Relaxed structures: amorphous Al61Ti23Hf16 oxide

A learned potential made each cell by melting and quenching, and DFT then relaxed it at 0 K.

A cell of the glass, with its volume free (Al22Hf6O61Ti8), relaxed in r2SCAN+rVV10:
97
Lattice="10.3101 0 0 0 10.3101 0 0 0 10.3101" pbc="T T T"
O 0.38 4.002 0.018
O 4.692 2.207 0.221
O 2.731 7.581 0.266
O 7.284 3.351 0.439
Ti 6.557 5.145 0.638
Al 4.268 8.604 0.558
O 2.216 2.512 0.733
O 0.287 10.033 0.902
O 2.73 5.034 0.956
O 8.021 0.637 1.127
O 3.188 10.024 1.132
Al 3.532 1.417 1.26
O 5.797 9.423 1.339
Al 1.345 3.999 1.543
O 4.827 7.15 1.605
Al 7.814 2.31 1.716
O 7.847 5.683 1.741
Hf 9.486 6.762 1.726
O 5.204 4.508 1.78
Al 3.105 6.551 1.869
Al 9.125 9.89 2.044
O 8.015 8.374 2.233
O 0.442 5.379 2.341
Ti 1.716 9.418 2.301
O 10.284 8.499 2.703
O 2.453 7.947 2.771
Ti 6.07 8.021 2.812
O 8.992 2.96 2.868
O 3.81 1.822 2.969
O 6.793 1.904 3.118
O 1.37 3.27 3.161
Al 4.982 4.992 3.439
O 3.338 5.654 3.514
O 1.519 0.381 3.65
O 4.993 8.971 3.748
O 9.024 0.164 3.794
Al 2.267 1.997 3.912
Al 5.28 1.996 3.957
O 5.988 6.306 4.023
O 9.221 6.464 3.99
Hf 10.077 4.379 4.119
Al 8.363 1.834 4.162
Ti 9.009 8.19 4.183
O 5.133 3.665 4.622
O 7.199 8.314 4.681
O 10.066 2.169 5.114
Al 2.535 5.992 5.063
O 5.385 0.77 5.191
Al 5.792 9.356 5.313
Ti 0.164 0.421 5.488
O 1.147 4.914 5.475
O 1.999 7.537 5.464
O 2.626 2.318 5.573
O 8.718 4.3 5.561
O 7.637 1.914 5.749
Al 6.463 6.803 5.702
O 9.92 8.808 5.683
Al 4.881 4.168 6.345
O 5.192 7.966 6.322
O 3.403 5.098 6.411
O 1.744 10.281 6.352
O 6.168 5.311 6.721
Al 1.633 8.543 6.764
O 6.982 9.713 6.81
O 7.862 7.098 6.932
Hf 8.99 3.008 7.005
Hf 6.252 1.278 7.053
O 9.548 0.545 7.154
O 4.737 2.647 7.219
Al 1.84 4.503 7.155
Hf 2.956 1.476 7.303
Hf 8.691 8.87 7.409
O 4.375 0.09 7.455
O 0.651 3.194 7.624
Al 4.493 8.661 7.803
O 7.208 2.868 8.029
Al 7.41 5.693 7.959
O 2.853 8.122 8.014
O 8.907 4.818 8.23
O 0.443 8.569 8.215
O 1.351 5.806 8.309
O 2.741 3.396 8.653
O 1.702 0.914 8.896
O 6.363 0.922 9.197
Al 10.238 5.282 9.239
Al 1.631 7.391 9.181
Ti 0.036 0.138 9.385
Al 1.089 2.622 9.382
O 5.272 4.322 9.416
O 5.286 8.701 9.377
O 8.469 9.299 9.369
O 9.738 1.747 9.515
Al 6.187 2.71 9.511
O 6.954 6.239 9.551
Ti 3.73 3.849 10.204
O 10.303 6.795 10.203
Ti 6.832 9.831 10.19

A cell of the glass, with its volume free (Al22Hf6O61Ti8), relaxed in r2SCAN+rVV10:
97
Lattice="10.3904 0 0 0 10.3904 0 0 0 10.3904" pbc="T T T"
O 6.298 3.224 0.026
O 3.776 0.357 0.106
Hf 0.103 1.098 0.323
O 8.282 1.447 0.408
O 1.021 9.321 0.457
O 6.231 9.677 0.611
O 4.219 5.571 0.692
Al 2.81 9.374 0.668
O 8.294 4.841 0.805
O 1.851 1.703 1.128
Al 5.232 4.111 1.08
O 3.96 2.929 1.168
O 7.265 6.953 1.17
O 8.684 9.257 1.206
Al 2.556 5.644 1.333
Ti 10.112 8.235 1.469
O 1.801 4.23 2.149
Hf 6.776 8.624 2.175
O 10.057 0.995 2.325
O 9.643 6.614 2.295
Al 2.698 2.668 2.395
O 6.166 4.693 2.445
Al 7.927 5.7 2.352
O 2.839 9.354 2.43
O 2.062 6.622 2.763
O 5.061 8.434 3.218
O 0.363 8.979 3.156
Al 8.536 0.773 3.273
O 4.881 0.97 3.266
Hf 0.398 5.183 3.309
O 8.884 4.466 3.398
O 7.521 9.781 3.539
Al 0.86 0.359 3.659
Ti 3.926 9.947 3.749
O 1.952 1.814 3.797
O 7.494 2.144 3.763
O 6.995 6.753 3.753
O 3.968 3.296 3.962
Al 5.894 5.308 4.044
Hf 1.663 7.879 4.259
Ti 5.64 2.294 4.354
O 9.722 0.533 4.641
Al 8.174 3.637 4.811
Al 5.795 7.84 4.817
O 1.103 4.15 4.944
O 0.35 6.519 4.883
O 2.171 9.843 4.87
O 6.423 3.99 5.047
O 4.849 6.304 5.001
Al 2.536 3.064 5.092
O 4.782 9.351 5.36
O 5.575 1.426 5.961
O 8.827 4.912 6.03
O 2.668 7.27 6
O 8.661 2.482 6.118
Al 0.235 5.171 6.229
Ti 9.187 0.758 6.332
O 3.361 4.318 6.424
Al 3.856 5.971 6.362
O 6.449 8.014 6.447
O 2.643 1.973 6.517
Ti 5.712 10.144 6.723
O 7.696 10.134 6.757
O 0.323 0.251 7.018
O 9.545 8.082 7.266
Al 7.855 8.421 7.329
Hf 2.252 0.199 7.416
Al 8.792 3.798 7.433
O 0.195 3.74 7.478
Al 3.15 3.187 7.745
O 0.95 6.038 7.654
Al 2.204 7.212 7.721
O 4.278 9.87 7.899
O 3.774 6.455 8.103
O 1.692 8.734 8.303
O 7.666 2.827 8.42
O 4.392 2.369 8.673
Ti 10.232 8.661 8.815
O 6.365 0.456 8.893
O 8.84 5.013 8.872
Al 6.093 2.214 8.971
O 1.787 1.087 9.072
O 7.588 8.398 9.074
O 2.354 3.622 9.249
Hf 0.643 4.709 9.26
O 6.207 6.116 9.276
O 9.437 10.272 9.267
Al 4.574 6.639 9.682
Al 5.001 9.826 9.667
Ti 7.868 6.431 9.851
O 9.736 7.38 10.048
Al 7.761 10.113 10.055
Al 3.066 2.012 10.168
O 10.167 3.057 10.209
O 4.052 8.269 10.205
Ti 8.258 3.278 10.251
O 1.629 6.093 10.354

A cell of the glass, with its volume free (Al22Hf6O61Ti8), relaxed in r2SCAN+rVV10:
97
Lattice="10.1933 0 0 0 10.1933 0 0 0 10.1933" pbc="T T T"
O 4.82 0.981 0.2
Ti 4.247 2.759 0.295
O 0.595 5.273 0.346
O 3.475 4.623 0.441
O 0.306 2.581 0.56
Al 9.506 3.999 0.562
O 0.11 8.238 0.628
Al 1.177 6.877 0.706
Hf 4.513 6.323 0.79
O 6.422 5.367 0.898
O 4.262 8.439 0.984
Hf 8.334 8.472 1.258
O 7.345 1.801 1.43
O 6.535 9.463 1.518
Al 1.209 1.492 1.635
O 2.903 2.127 1.672
O 5.15 3.164 1.976
O 8.478 4.119 2.034
O 2.039 6.917 2.223
Al 7.498 5.625 2.282
O 8.665 6.893 2.498
O 1.485 10.123 2.475
Al 6.911 3.177 2.558
O 5.733 7.036 2.566
Al 5.137 8.741 2.592
Al 7.178 0.496 2.741
O 8.739 9.869 2.752
Ti 3.545 3.232 3.032
Al 2.03 8.551 2.981
O 1.817 3.913 3.143
O 3.887 5.191 3.185
O 0.239 1.823 3.349
Al 2.095 5.664 3.522
O 6.656 4.755 3.595
Al 0.028 0.016 3.657
O 3.638 8.542 3.672
O 6.913 1.921 3.823
O 0.49 8.399 3.837
Al 5.339 5.876 3.858
O 6.029 9.736 3.87
O 0.264 5.551 3.985
Al 9.537 7.094 4.219
Hf 0.205 3.505 4.534
O 3.985 2.457 4.657
O 7.947 7.721 4.802
O 2.409 6.509 5.057
O 5.225 6.9 5.247
Hf 5.757 1.248 5.388
O 9.824 10.129 5.422
Al 3.554 7.938 5.473
Ti 6.555 8.457 5.515
O 1.783 3.924 5.724
O 9.361 2.36 5.979
O 0.039 7.17 6.014
O 4.653 9.633 5.954
Al 1.112 5.666 6.148
O 7.203 0.014 6.156
O 9.615 4.796 6.178
O 2.232 9.126 6.174
Al 3.234 3.019 6.308
O 6.823 2.807 6.383
Ti 0.423 8.815 6.522
Ti 8.785 0.827 6.79
O 4.318 4.403 6.938
Al 3.409 0.177 7.039
O 2.276 1.622 7.031
O 4.644 1.787 7.069
O 3.803 7.253 7.147
O 6.546 7.586 7.173
Al 5.22 6.193 7.261
Hf 8.508 3.768 7.416
Al 5.609 3.355 7.561
O 6.72 4.98 7.682
O 8.891 9.08 7.714
O 1.783 5.748 7.816
O 0.222 0.621 7.872
O 8.159 1.835 8.344
Al 2.661 7.721 8.341
O 0.989 8.279 8.32
O 0.484 3.558 8.391
Al 7.408 8.436 8.421
O 3.413 9.418 8.587
Ti 1.259 1.95 8.705
O 6.205 9.6 8.989
O 5.26 6.346 9.145
O 2.837 2.917 9.16
O 5.777 2.986 9.316
Ti 1.951 4.712 9.263
O 8.423 4.477 9.425
Al 7.002 5.623 9.424
Ti 0.073 9.57 9.352
Hf 6.922 1.169 9.812
O 7.749 7.305 9.75
Al 4.622 9.533 9.835
O 2.628 6.83 9.882
O 1.32 0.514 10.089
O 8.602 10.022 10.098

A cell of the glass, with its volume free (Al22Hf5O61Ti9), relaxed in r2SCAN+rVV10:
97
Lattice="10.257 0 0 0 10.257 0 0 0 10.257" pbc="T T T"
O 8.007 4.431 0.001
O 9.008 1.737 0.102
O 5.244 4.292 0.064
O 9.733 9.337 0.418
O 8.055 6.896 0.546
Ti 1.768 2.859 0.661
Ti 6.595 5.74 0.724
Al 1.758 7.346 0.761
O 3.471 2.3 0.859
Al 5.248 2.593 0.949
O 1.295 1.112 1.117
O 0.041 3.952 1.081
O 3.261 6.513 1.152
O 0.198 6.726 1.232
Al 8.616 3.17 1.27
Hf 3.283 0.239 1.392
Al 9.85 0.657 1.382
O 1.995 8.815 1.605
O 6.964 2.728 1.675
Ti 8.853 8.075 1.663
O 5.208 0.905 1.753
O 7.509 9.443 2.012
O 4.598 8.86 2.116
O 5.865 6.188 2.285
Al 4.396 7.153 2.31
O 9.418 2.077 2.614
O 1.964 3.421 2.672
O 4.897 3.392 2.734
Ti 6.01 9.849 2.848
O 8.673 4.598 3.028
O 10.016 10.019 3.015
Al 1.334 9.289 3.126
Ti 0.209 4.099 3.16
Al 6.338 2.58 3.312
O 8.656 7.392 3.258
O 2.595 0.211 3.389
Al 3.43 3.436 3.615
O 3.781 6.79 3.916
O 6.08 1.029 4.142
O 0.997 5.416 4.068
O 1.148 8.117 4.323
Hf 9.731 1.224 4.547
Al 7.517 7.528 4.523
O 6.114 8.636 4.502
Al 8.07 4.615 4.734
O 3.402 2.134 4.8
O 7.25 3.057 4.767
O 6.775 5.891 4.797
Ti 2.032 6.717 4.792
O 10.014 3.231 4.907
O 3.951 4.532 5.023
Al 4.997 5.984 4.982
Al 2.785 0.509 5.119
O 1.105 0.792 5.629
O 8.268 0.552 5.691
Al 6.698 1.572 5.824
O 3.4 9.262 5.757
O 8.439 7.935 5.948
Al 5.085 8.839 6.083
O 8.875 5.114 6.275
O 4.878 7.047 6.349
Ti 3.624 3.179 6.367
O 5.42 2.669 6.592
O 1.854 6.768 6.552
O 6.08 0.064 6.74
O 1.791 3.678 6.662
Al 10.213 3.914 6.679
Al 7.731 9.349 6.874
O 3.204 1.262 7.209
Al 8.103 6.615 7.253
O 10.05 2.129 7.384
Al 1.383 1.181 7.574
O 7.517 2.428 7.738
O 6.906 7.982 7.742
Hf 2.604 8.122 7.772
O 6.619 5.485 7.86
O 4.556 8.868 7.956
O 1.124 9.712 8.023
O 3.892 3.984 8.06
Al 5.428 7.073 8.155
O 8.755 9.933 8.235
Ti 4.54 0.52 8.392
Hf 5.953 3.641 8.351
Al 1.986 4.027 8.44
O 0.245 4.622 8.379
Ti 8.785 1.496 8.544
O 9.308 7.107 8.524
O 3.655 6.554 8.573
Al 10.107 8.757 8.972
O 1.655 2.344 9.051
O 5.483 1.823 9.404
O 1.379 7.674 9.354
O 3.477 10.192 9.665
Al 3.873 5.554 10.016
Hf 9.673 5.62 9.957
O 5.542 6.763 9.986
O 2.33 4.622 10.068

A cell of the glass, with its volume free (Al22Hf6O61Ti8), relaxed in r2SCAN+rVV10:
97
Lattice="10.2279 0 0 0 10.2279 0 0 0 10.2279" pbc="T T T"
O 0.746 3.248 0.042
Hf 2.84 3.705 0.083
O 8.6 4.409 0.105
O 0.418 6.323 0.09
Hf 8.642 0.551 0.299
O 1.565 0.016 0.52
Al 5.603 9.274 0.548
O 6.643 5.972 0.592
Hf 8.756 6.363 0.893
Al 3.199 0.501 1.243
O 6.107 3.171 1.237
O 2.639 5.19 1.349
O 3.028 2.266 1.538
O 8.6 2.257 1.463
Al 9.863 3.525 1.463
O 2.166 7.98 1.737
O 4.837 0.004 1.87
Ti 1.431 6.316 1.907
O 6.455 8.449 1.928
O 9.828 7.807 1.987
O 9.488 0.049 2.148
Ti 0.929 9.287 2.166
O 9.944 5.113 2.303
O 0.444 2.521 2.763
Al 6.712 2.838 2.824
O 5.103 5.628 2.79
Al 6.178 6.921 2.809
O 2.383 0.258 2.885
O 7.903 6.507 2.983
Al 9.126 1.594 3.063
O 7.099 1.095 3.178
Al 2.103 2.245 3.251
Ti 6.005 9.771 3.316
O 8.1 3.579 3.609
Al 9.077 8.037 3.616
O 1.892 6.193 3.79
O 5.299 3.137 3.919
O 2.739 3.814 3.868
Al 4.292 4.682 3.919
Al 8.875 5.179 3.951
O 0.598 8.915 4.046
O 5.627 7.983 4.223
O 7.901 9.15 4.312
O 4.665 0.294 4.43
O 9.777 6.773 4.611
Al 2.875 10.169 4.597
O 9.296 1.397 4.839
Al 1.392 7.511 4.889
O 1.96 1.429 4.983
O 0.007 4.319 5.082
Al 1.765 4.83 5.084
O 2.926 8.493 5.227
Al 8.135 0.227 5.401
Ti 5.209 2.034 5.424
O 4.251 5.7 5.484
O 8.007 5.491 5.68
Al 9.593 2.842 5.792
O 6.745 1.255 5.873
Hf 4.727 7.683 5.961
Al 9.654 6.141 6.303
O 1.363 6.321 6.288
O 2.509 3.774 6.38
O 3.868 1.465 6.482
O 5.511 3.624 6.524
Al 7.05 4.501 6.724
Al 2.077 1.978 6.781
O 8.185 3.127 6.929
O 9.54 7.792 7.047
O 8.31 0.07 7.147
O 0.398 2.507 7.191
O 6.666 7.835 7.405
O 4.353 9.238 7.403
Hf 3.886 4.659 7.505
Al 7.405 1.558 7.663
O 4.161 6.709 7.765
O 2.009 0.439 7.851
O 9.878 5.351 7.911
Ti 8.356 8.606 8.004
Ti 4.128 0.955 8.293
O 6.732 5.212 8.293
O 5.794 1.539 8.376
O 3.184 2.541 8.594
Al 1.063 6.334 8.638
Hf 9.716 3.532 8.735
Ti 3.745 8.225 8.744
O 2.279 5.064 8.769
O 1.856 8.019 8.781
Al 6.506 6.859 8.984
O 8.434 1.975 9.086
Al 1.202 9.714 9.062
O 9.693 9.609 9.256
O 4.668 4.351 9.503
O 8.131 7.456 9.506
O 5.207 7.804 9.83
O 3.982 10.012 9.865
O 6.989 9.994 10.017
Ti 6.422 4.311 10.176
